Relaxed structures from a DFT study of Ga on Co's site at the basal ⟨a⟩ edge dislocation in Co (P63/mmc)

They can include metastable forms and reference structures, such as a clean host or a free molecule. Learned potentials proposed many of the starting structures, and made any amorphous part.

The defect in the dipole's cell (Co743Ga, net moment 1232.1 μB), relaxed in RPBE with the first 504 atoms held:
744
Lattice="39.1538 0 0 0.0682 24.4975 2.1788 0 0 8.7151" pbc="T T T"
Co 9.427 5.296 0.511
Co 12.111 5.293 0.528
Co 4.012 5.225 0.642
Co 6.728 5.303 0.561
Co 14.832 5.261 0.603
Co 38.115 0.956 0.746
Co 1.569 1.085 0.725
Co 17.309 1.12 0.718
Co 4.181 1.202 0.7
Co 14.694 1.227 0.691
Co 6.795 1.272 0.68
Co 9.428 1.291 0.673
Co 12.07 1.279 0.676
Co 25.227 4.828 0.71
Co 27.77 4.785 0.712
Co 30.311 4.782 0.713
Co 32.853 4.818 0.712
Co 22.678 4.904 0.705
Co 35.397 4.888 0.71
Co 20.113 5.01 0.694
Co 37.952 4.985 0.704
Co 1.378 5.101 0.686
Co 17.511 5.135 0.667
Co 35.516 0.841 0.763
Co 5.88 9.446 0.857
Co 10.704 9.447 0.927
Co 8.297 9.457 0.914
Co 13.114 9.45 0.887
Co 8.098 3.301 1.234
Co 10.758 3.294 1.22
Co 2.815 3.167 1.345
Co 16.056 3.208 1.316
Co 5.452 3.277 1.287
Co 13.414 3.287 1.257
Co 34.178 2.823 1.438
Co 36.756 2.914 1.421
Co 0.197 3.033 1.391
Co 18.688 3.068 1.37
Co 26.546 6.84 1.409
Co 29.05 6.818 1.407
Co 31.555 6.834 1.409
Co 24.046 6.899 1.417
Co 34.058 6.886 1.416
Co 21.556 6.989 1.432
Co 36.555 6.968 1.428
Co 39.034 7.077 1.449
Co 33.972 10.98 1.388
Co 36.426 11.074 1.426
Co 36.335 15.195 1.408
Co 19.091 7.109 1.463
Co 2.326 7.209 1.496
Co 16.668 7.256 1.538
Co 19.27 11.233 1.478
Co 38.873 11.199 1.466
Co 2.159 11.333 1.507
Co 16.831 11.371 1.524
Co 38.774 15.333 1.453
Co 2.073 15.455 1.482
Co 4.541 15.55 1.504
Co 16.923 15.485 1.489
Co 7.018 15.61 1.521
Co 9.498 15.634 1.53
Co 11.977 15.621 1.527
Co 14.454 15.571 1.511
Co 4.726 7.351 1.606
Co 4.603 11.448 1.552
Co 7.053 11.51 1.598
Co 9.497 11.519 1.625
Co 11.937 11.513 1.614
Co 14.385 11.471 1.573
Co 7.105 7.394 1.748
Co 14.284 7.38 1.679
Co 9.499 7.357 1.81
Co 11.901 7.366 1.789
Co 8.084 5.301 2.708
Co 10.768 5.293 2.689
Co 13.466 5.29 2.739
Co 2.685 5.163 2.847
Co 16.184 5.202 2.819
Co 5.364 5.279 2.782
Co 24.104 8.946 2.848
Co 26.58 8.887 2.831
Co 29.059 8.865 2.824
Co 31.539 8.88 2.83
Co 34.017 8.931 2.846
Co 36.408 13.135 2.837
Co 36.815 0.895 2.934
Co 0.264 1.021 2.915
Co 2.875 1.147 2.892
Co 5.487 1.244 2.867
Co 16.001 1.18 2.883
Co 8.109 1.286 2.854
Co 10.75 1.288 2.852
Co 13.384 1.26 2.861
Co 26.499 4.802 2.89
Co 29.041 4.779 2.891
Co 31.582 4.795 2.891
Co 34.124 4.849 2.89
Co 23.953 4.862 2.887
Co 36.673 4.933 2.886
Co 0.084 5.042 2.875
Co 21.398 4.954 2.88
Co 18.818 5.07 2.862
Co 21.639 9.041 2.872
Co 36.488 9.019 2.867
Co 38.945 9.135 2.894
Co 19.189 9.169 2.905
Co 2.234 9.27 2.934
Co 38.848 13.268 2.879
Co 2.138 13.397 2.919
Co 16.854 13.429 2.932
Co 38.682 17.392 2.898
Co 2 17.507 2.923
Co 4.494 17.596 2.936
Co 14.507 17.618 2.94
Co 6.996 17.656 2.944
Co 9.501 17.681 2.947
Co 12.005 17.668 2.946
Co 1.774 21.559 2.94
Co 4.356 21.657 2.92
Co 6.929 21.723 2.91
Co 12.077 21.736 2.91
Co 14.652 21.68 2.919
Co 9.502 21.751 2.907
Co 16.754 9.315 2.956
Co 4.665 9.403 2.997
Co 14.325 9.43 3.032
Co 4.591 13.5 2.958
Co 14.402 13.522 2.971
Co 7.047 13.562 2.987
Co 9.499 13.581 2.998
Co 11.949 13.57 2.994
Co 38.328 21.434 2.974
Co 9.501 9.449 3.107
Co 7.091 9.462 3.068
Co 11.908 9.45 3.091
Co 6.774 3.299 3.437
Co 9.428 3.297 3.399
Co 12.088 3.293 3.412
Co 1.503 3.099 3.549
Co 17.375 3.14 3.523
Co 4.133 3.23 3.496
Co 14.736 3.26 3.465
Co 32.892 2.789 3.622
Co 35.466 2.864 3.609
Co 19.995 3.001 3.57
Co 38.051 2.971 3.586
Co 27.798 6.824 3.586
Co 30.302 6.821 3.586
Co 22.799 6.94 3.602
Co 25.295 6.865 3.591
Co 32.807 6.855 3.591
Co 35.308 6.923 3.6
Co 20.319 7.046 3.622
Co 37.798 7.02 3.615
Co 1.109 7.141 3.646
Co 32.744 10.949 3.552
Co 35.2 11.022 3.585
Co 37.65 11.134 3.625
Co 37.553 15.265 3.612
Co 0.845 15.397 3.647
Co 3.142 19.59 3.646
Co 15.861 19.616 3.647
Co 5.689 19.667 3.643
Co 8.231 19.712 3.642
Co 10.772 19.718 3.642
Co 13.314 19.685 3.644
Co 36.955 23.383 3.635
Co 0.411 23.512 3.613
Co 3.012 23.633 3.595
Co 5.606 23.722 3.579
Co 13.402 23.739 3.573
Co 15.998 23.662 3.589
Co 8.2 23.768 3.565
Co 10.802 23.773 3.561
Co 17.873 7.18 3.671
Co 3.531 7.281 3.721
Co 0.939 11.266 3.665
Co 18.051 11.304 3.68
Co 3.38 11.396 3.708
Co 15.61 11.429 3.727
Co 3.305 15.506 3.672
Co 15.69 15.533 3.68
Co 5.779 15.585 3.692
Co 8.258 15.627 3.706
Co 10.738 15.632 3.709
Co 13.216 15.601 3.699
Co 37.147 19.369 3.677
Co 0.583 19.487 3.654
Co 15.473 7.331 3.782
Co 5.828 11.487 3.755
Co 8.277 11.519 3.794
Co 10.717 11.517 3.803
Co 13.16 11.499 3.775
Co 5.916 7.396 3.861
Co 13.095 7.382 3.925
Co 8.299 7.373 3.97
Co 10.701 7.354 3.988
Co 6.728 5.302 4.919
Co 9.427 5.296 4.868
Co 12.111 5.294 4.886
Co 14.694 1.227 5.049
Co 6.795 1.272 5.037
Co 9.428 1.291 5.031
Co 12.07 1.279 5.034
Co 1.378 5.101 5.043
Co 17.511 5.135 5.024
Co 4.011 5.226 4.999
Co 14.831 5.261 4.96
Co 25.342 8.911 5.017
Co 27.82 8.871 5.004
Co 30.299 8.868 5.004
Co 32.779 8.901 5.016
Co 22.87 8.989 5.038
Co 35.254 8.971 5.035
Co 35.186 13.076 4.993
Co 37.628 13.2 5.037
Co 35.516 0.841 5.121
Co 38.115 0.956 5.104
Co 1.569 1.085 5.083
Co 17.309 1.12 5.075
Co 4.181 1.202 5.058
Co 25.227 4.828 5.067
Co 27.77 4.785 5.07
Co 30.311 4.782 5.07
Co 32.853 4.818 5.07
Co 22.678 4.904 5.063
Co 35.397 4.888 5.068
Co 20.113 5.01 5.052
Co 37.952 4.985 5.061
Co 20.412 9.102 5.065
Co 37.719 9.074 5.058
Co 1.014 9.201 5.09
Co 17.97 9.241 5.106
Co 3.45 9.34 5.14
Co 0.915 13.334 5.078
Co 18.077 13.368 5.088
Co 3.363 13.453 5.117
Co 15.628 13.481 5.131
Co 37.459 17.326 5.054
Co 0.76 17.452 5.092
Co 3.245 17.555 5.109
Co 5.744 17.63 5.119
Co 13.257 17.647 5.123
Co 15.755 17.58 5.113
Co 8.248 17.673 5.125
Co 10.753 17.679 5.126
Co 0.477 21.499 5.134
Co 3.067 21.612 5.108
Co 15.941 21.639 5.106
Co 5.642 21.695 5.093
Co 8.215 21.742 5.087
Co 10.789 21.749 5.087
Co 13.364 21.713 5.092
Co 5.88 9.446 5.214
Co 15.539 9.382 5.171
Co 13.114 9.45 5.245
Co 5.819 13.536 5.153
Co 8.274 13.576 5.174
Co 10.724 13.579 5.176
Co 13.175 13.552 5.164
Co 37.018 21.367 5.176
Co 10.704 9.447 5.285
Co 8.297 9.457 5.272
Co 5.452 3.278 5.645
Co 8.099 3.301 5.591
Co 10.759 3.294 5.577
Co 13.414 3.287 5.615
Co 0.197 3.033 5.748
Co 18.688 3.068 5.727
Co 2.815 3.167 5.703
Co 16.056 3.208 5.674
Co 33.972 10.98 5.746
Co 6.902 23.75 5.75
Co 9.5 23.775 5.739
Co 12.103 23.761 5.744
Co 34.178 2.823 5.795
Co 36.756 2.914 5.778
Co 26.546 6.84 5.767
Co 29.05 6.818 5.765
Co 31.555 6.834 5.767
Co 24.046 6.899 5.774
Co 34.058 6.886 5.774
Co 21.556 6.989 5.789
Co 36.555 6.968 5.786
Co 19.091 7.109 5.82
Co 39.034 7.077 5.806
Co 36.426 11.074 5.784
Co 19.27 11.233 5.835
Co 38.873 11.199 5.823
Co 36.335 15.195 5.766
Co 38.774 15.333 5.81
Co 2.073 15.455 5.839
Co 16.923 15.485 5.847
Co 38.447 19.429 5.842
Co 1.865 19.542 5.828
Co 4.416 19.633 5.823
Co 6.96 19.694 5.821
Co 9.501 19.72 5.82
Co 12.043 19.706 5.822
Co 14.587 19.655 5.824
Co 35.649 23.324 5.827
Co 38.261 23.447 5.803
Co 1.712 23.575 5.783
Co 17.298 23.608 5.777
Co 4.309 23.683 5.766
Co 14.7 23.706 5.76
Co 2.326 7.209 5.854
Co 16.668 7.256 5.895
Co 2.159 11.333 5.865
Co 4.603 11.448 5.91
Co 16.831 11.371 5.882
Co 14.385 11.471 5.93
Co 4.541 15.55 5.861
Co 7.018 15.61 5.879
Co 9.498 15.634 5.888
Co 11.977 15.621 5.884
Co 14.454 15.571 5.869
Co 4.726 7.352 5.964
Co 14.284 7.38 6.036
Co 7.053 11.51 5.956
Co 9.497 11.519 5.982
Co 11.937 11.513 5.972
Co 7.105 7.393 6.106
Co 11.901 7.366 6.147
Co 9.498 7.357 6.167
Co 10.768 5.293 7.047
Co 5.364 5.28 7.14
Co 8.084 5.301 7.065
Co 13.467 5.29 7.097
Co 2.875 1.147 7.249
Co 5.487 1.244 7.225
Co 16.001 1.18 7.24
Co 8.109 1.286 7.211
Co 10.75 1.288 7.21
Co 13.385 1.26 7.218
Co 26.499 4.802 7.247
Co 29.041 4.779 7.249
Co 31.582 4.795 7.249
Co 34.124 4.849 7.248
Co 23.953 4.862 7.244
Co 36.673 4.933 7.244
Co 0.084 5.042 7.233
Co 21.398 4.954 7.237
Co 18.818 5.07 7.22
Co 2.685 5.163 7.205
Co 16.184 5.202 7.176
Co 24.104 8.946 7.205
Co 26.58 8.887 7.188
Co 29.059 8.865 7.181
Co 31.539 8.88 7.188
Co 34.017 8.931 7.204
Co 21.639 9.041 7.229
Co 36.488 9.019 7.225
Co 36.408 13.135 7.194
Co 38.848 13.268 7.237
Co 36.815 0.895 7.292
Co 0.264 1.021 7.273
Co 38.945 9.135 7.252
Co 19.189 9.169 7.262
Co 2.234 9.27 7.291
Co 16.754 9.314 7.314
Co 2.138 13.397 7.276
Co 16.854 13.429 7.289
Co 4.591 13.5 7.315
Co 14.402 13.522 7.328
Co 7.047 13.562 7.345
Co 38.682 17.392 7.256
Co 2 17.507 7.28
Co 4.494 17.596 7.293
Co 14.507 17.618 7.297
Co 6.996 17.656 7.302
Co 9.501 17.681 7.305
Co 12.005 17.668 7.304
Co 38.328 21.434 7.332
Co 1.774 21.558 7.298
Co 4.356 21.658 7.278
Co 6.929 21.723 7.268
Co 12.077 21.736 7.267
Co 14.652 21.68 7.276
Co 9.502 21.751 7.265
Co 4.665 9.403 7.354
Co 14.325 9.43 7.389
Co 7.091 9.461 7.426
Co 11.908 9.45 7.449
Co 9.499 13.581 7.356
Co 11.949 13.57 7.351
Co 9.501 9.449 7.464
Co 6.773 3.299 7.794
Co 9.428 3.296 7.756
Co 12.088 3.293 7.769
Co 14.736 3.26 7.823
Co 19.995 3.001 7.927
Co 38.051 2.971 7.944
Co 1.503 3.099 7.906
Co 17.375 3.14 7.881
Co 4.133 3.23 7.853
Co 27.798 6.824 7.944
Co 30.302 6.821 7.944
Co 25.295 6.865 7.948
Co 32.807 6.855 7.948
Co 32.744 10.949 7.909
Co 35.2 11.022 7.943
Co 5.605 23.722 7.937
Co 13.402 23.739 7.93
Co 15.998 23.662 7.947
Co 8.2 23.768 7.922
Co 10.802 23.773 7.919
Co 32.892 2.789 7.979
Co 35.466 2.864 7.967
Co 22.799 6.94 7.959
Co 35.308 6.923 7.958
Co 20.319 7.046 7.98
Co 37.798 7.02 7.973
Co 1.109 7.141 8.003
Co 17.873 7.18 8.028
Co 37.65 11.134 7.982
Co 0.939 11.266 8.022
Co 18.051 11.304 8.037
Co 37.553 15.265 7.969
Co 0.845 15.397 8.005
Co 3.305 15.506 8.03
Co 15.69 15.532 8.037
Co 5.779 15.585 8.049
Co 37.147 19.368 8.035
Co 0.583 19.487 8.012
Co 3.142 19.59 8.003
Co 15.861 19.616 8.005
Co 5.689 19.667 8
Co 8.231 19.712 7.999
Co 10.772 19.718 8
Co 13.314 19.685 8.001
Co 36.955 23.383 7.993
Co 0.411 23.512 7.971
Co 3.012 23.633 7.953
Co 3.531 7.281 8.078
Co 15.473 7.33 8.139
Co 3.38 11.396 8.066
Co 15.61 11.429 8.085
Co 5.828 11.487 8.112
Co 13.16 11.5 8.132
Co 8.258 15.627 8.063
Co 10.738 15.632 8.067
Co 13.216 15.601 8.056
Co 5.916 7.397 8.218
Co 8.276 11.519 8.152
Co 10.717 11.517 8.16
Co 8.298 7.372 8.327
Co 10.701 7.354 8.346
Co 13.095 7.382 8.282
Co 35.186 13.076 9.35
Co 25.342 8.911 9.374
Co 27.82 8.871 9.362
Co 30.299 8.868 9.361
Co 32.779 8.901 9.373
Co 22.87 8.989 9.395
Co 35.254 8.971 9.392
Co 20.412 9.102 9.423
Co 37.719 9.074 9.416
Co 1.014 9.201 9.448
Co 37.628 13.2 9.395
Co 0.915 13.334 9.435
Co 18.077 13.368 9.446
Co 37.459 17.326 9.411
Co 0.76 17.452 9.449
Co 5.642 21.695 9.45
Co 8.215 21.742 9.444
Co 10.789 21.749 9.444
Co 13.364 21.713 9.449
Co 17.97 9.241 9.464
Co 3.45 9.34 9.498
Co 15.539 9.382 9.529
Co 3.363 13.453 9.475
Co 5.819 13.536 9.511
Co 15.628 13.481 9.489
Co 8.274 13.576 9.531
Co 10.724 13.579 9.534
Co 13.175 13.551 9.521
Co 3.245 17.555 9.466
Co 5.744 17.63 9.477
Co 13.257 17.647 9.48
Co 15.755 17.58 9.471
Co 8.248 17.673 9.482
Co 10.753 17.679 9.484
Co 37.018 21.367 9.533
Co 0.477 21.499 9.492
Co 3.066 21.612 9.465
Co 15.941 21.639 9.463
Co 1.712 23.575 10.14
Co 17.298 23.608 10.134
Co 4.309 23.683 10.124
Co 6.902 23.75 10.108
Co 14.7 23.706 10.117
Co 9.5 23.776 10.097
Co 12.103 23.761 10.102
Co 38.447 19.429 10.2
Co 1.865 19.542 10.185
Co 4.416 19.632 10.18
Co 6.96 19.694 10.178
Co 9.501 19.72 10.178
Co 12.043 19.706 10.179
Co 14.587 19.655 10.181
Co 35.649 23.324 10.184
Co 38.261 23.447 10.16
Co 19.922 0.989 0.74
Co 27.725 0.731 0.79
Co 30.328 0.728 0.792
Co 25.124 0.775 0.775
Co 32.925 0.764 0.779
Co 22.527 0.866 0.759
Co 24.246 15.09 1.347
Co 33.906 15.071 1.341
Co 29.031 2.748 1.447
Co 23.88 2.838 1.431
Co 26.456 2.772 1.442
Co 31.606 2.766 1.446
Co 21.294 2.94 1.408
Co 26.615 10.934 1.365
Co 29.066 10.916 1.357
Co 31.517 10.928 1.364
Co 24.161 10.995 1.393
Co 21.711 11.099 1.435
Co 21.816 15.224 1.415
Co 19.378 15.364 1.459
Co 26.686 17.067 2.589
Co 29.082 17.148 2.553
Co 31.478 17.111 2.587
Co 29.073 12.974 2.731
Co 31.513 12.982 2.748
Co 24.309 17.134 2.726
Co 33.857 17.121 2.713
Co 24.177 13.043 2.795
Co 26.63 12.982 2.752
Co 33.963 13.029 2.791
Co 21.736 13.162 2.842
Co 21.911 17.283 2.846
Co 36.249 17.254 2.838
Co 23.829 0.816 2.947
Co 34.22 0.796 2.95
Co 21.227 0.924 2.929
Co 18.616 1.056 2.908
Co 19.298 13.301 2.887
Co 19.476 17.423 2.902
Co 17 17.534 2.926
Co 17.231 21.589 2.936
Co 26.424 0.747 2.963
Co 29.024 0.726 2.973
Co 31.627 0.741 2.966
Co 22.441 21.334 3.008
Co 35.704 21.3 3.022
Co 19.826 21.467 2.965
Co 27.783 21.235 3.114
Co 30.427 21.206 3.119
Co 33.066 21.208 3.081
Co 25.062 21.263 3.057
Co 27.874 15.035 3.438
Co 30.279 15.044 3.436
Co 27.841 10.921 3.538
Co 30.291 10.918 3.537
Co 25.459 15.039 3.488
Co 32.692 15.041 3.484
Co 25.169 2.8 3.617
Co 27.743 2.755 3.625
Co 30.318 2.752 3.626
Co 22.59 2.885 3.6
Co 22.935 11.042 3.592
Co 25.388 10.959 3.556
Co 20.49 11.165 3.635
Co 35.12 15.127 3.556
Co 23.032 15.152 3.563
Co 20.599 15.296 3.619
Co 21.207 23.415 3.627
Co 18.598 23.547 3.606
Co 18.153 15.428 3.654
Co 34.497 19.245 3.731
Co 23.59 19.26 3.708
Co 21 19.399 3.673
Co 18.414 19.517 3.653
Co 26.446 23.226 3.671
Co 29.094 23.209 3.681
Co 31.729 23.223 3.678
Co 23.82 23.294 3.653
Co 34.344 23.276 3.66
Ga 26.378 19.202 3.792
Co 31.767 19.193 3.814
Co 29.155 19.202 3.85
Co 30.292 17.13 4.74
Co 25.489 17.076 4.84
Co 27.898 17.1 4.754
Co 32.674 17.098 4.82
Co 27.851 12.977 4.917
Co 30.291 12.976 4.914
Co 32.737 12.998 4.947
Co 25.404 13.004 4.953
Co 22.957 13.097 4.998
Co 20.518 13.231 5.044
Co 23.11 17.209 4.976
Co 35.05 17.182 4.963
Co 27.722 0.729 5.149
Co 30.327 0.727 5.15
Co 25.127 0.774 5.135
Co 32.924 0.762 5.137
Co 22.528 0.865 5.116
Co 19.922 0.989 5.098
Co 20.697 17.356 5.059
Co 18.24 17.481 5.095
Co 18.526 21.531 5.127
Co 34.386 21.243 5.229
Co 23.769 21.262 5.222
Co 21.135 21.399 5.165
Co 26.423 21.231 5.287
Co 29.09 21.203 5.311
Co 31.743 21.198 5.285
Co 26.669 15.034 5.641
Co 29.077 15.048 5.608
Co 31.485 15.035 5.635
Co 26.615 10.935 5.723
Co 29.066 10.916 5.715
Co 31.517 10.928 5.721
Co 24.247 15.091 5.702
Co 33.906 15.071 5.698
Co 29.031 2.748 5.804
Co 23.881 2.838 5.788
Co 26.456 2.772 5.801
Co 31.605 2.766 5.803
Co 21.295 2.94 5.765
Co 24.16 10.994 5.751
Co 21.711 11.1 5.792
Co 21.817 15.223 5.773
Co 19.378 15.365 5.817
Co 19.701 19.46 5.838
Co 17.135 19.569 5.828
Co 25.136 23.248 5.847
Co 33.038 23.24 5.849
Co 22.52 23.35 5.817
Co 19.903 23.48 5.794
Co 22.305 19.333 5.871
Co 35.834 19.305 5.878
Co 27.765 23.21 5.859
Co 30.41 23.211 5.858
Co 24.984 19.203 5.969
Co 30.437 19.195 6.025
Co 33.136 19.204 5.953
Co 27.789 19.192 6.051
Co 29.092 17.129 6.914
Co 31.485 17.112 6.946
Co 26.688 17.118 6.951
Co 26.629 12.983 7.111
Co 29.071 12.976 7.09
Co 31.513 12.981 7.106
Co 33.963 13.029 7.149
Co 24.304 17.122 7.088
Co 33.861 17.119 7.071
Co 24.18 13.046 7.154
Co 21.736 13.161 7.2
Co 19.298 13.301 7.245
Co 21.912 17.285 7.205
Co 36.249 17.254 7.196
Co 26.424 0.746 7.323
Co 29.026 0.723 7.33
Co 31.628 0.74 7.322
Co 23.826 0.815 7.304
Co 34.22 0.797 7.307
Co 21.225 0.924 7.285
Co 18.615 1.056 7.265
Co 19.474 17.422 7.259
Co 17 17.534 7.284
Co 19.826 21.467 7.322
Co 17.231 21.588 7.293
Co 25.095 21.221 7.438
Co 33.067 21.208 7.437
Co 22.451 21.327 7.367
Co 35.704 21.3 7.38
Co 27.747 21.205 7.488
Co 30.413 21.199 7.482
Co 27.874 15.042 7.796
Co 30.281 15.041 7.796
Co 32.693 15.041 7.842
Co 25.461 15.051 7.847
Co 27.841 10.921 7.896
Co 30.291 10.918 7.895
Co 22.935 11.043 7.949
Co 25.388 10.959 7.913
Co 23.031 15.149 7.922
Co 35.121 15.126 7.914
Co 25.169 2.8 7.974
Co 27.744 2.754 7.982
Co 30.319 2.752 7.983
Co 22.589 2.885 7.957
Co 20.489 11.164 7.992
Co 20.599 15.295 7.976
Co 18.153 15.428 8.012
Co 20.999 19.399 8.027
Co 18.415 19.517 8.011
Co 26.446 23.225 8.037
Co 29.087 23.21 8.036
Co 31.727 23.219 8.033
Co 23.825 23.297 8.008
Co 34.344 23.275 8.018
Co 21.209 23.413 7.982
Co 18.599 23.546 7.963
Co 34.496 19.245 8.089
Co 23.651 19.263 8.076
Co 26.378 19.204 8.162
Co 29.07 19.2 8.203
Co 31.775 19.196 8.17
Co 27.88 17.129 9.092
Co 30.282 17.134 9.095
Co 25.499 17.112 9.187
Co 32.669 17.099 9.178
Co 25.404 13.007 9.31
Co 27.852 12.978 9.275
Co 30.291 12.977 9.273
Co 32.737 12.998 9.305
Co 23.113 17.209 9.331
Co 35.049 17.182 9.321
Co 22.956 13.098 9.356
Co 20.518 13.231 9.402
Co 20.699 17.356 9.416
Co 18.241 17.481 9.453
Co 21.129 21.402 9.52
Co 18.525 21.531 9.484
Co 31.749 21.201 9.64
Co 34.387 21.243 9.587
Co 23.754 21.271 9.569
Co 26.421 21.194 9.653
Co 29.1 21.206 9.661
Co 26.669 15.041 9.993
Co 29.078 15.049 9.969
Co 31.485 15.036 9.992
Co 22.293 19.335 10.218
Co 35.833 19.305 10.235
Co 19.701 19.46 10.197
Co 17.135 19.569 10.185
Co 25.129 23.25 10.198
Co 27.77 23.208 10.214
Co 30.413 23.212 10.215
Co 33.038 23.241 10.207
Co 22.514 23.353 10.175
Co 19.902 23.482 10.152
Co 24.942 19.218 10.257
Co 27.783 19.203 10.343
Co 33.136 19.205 10.31
Co 30.437 19.202 10.365
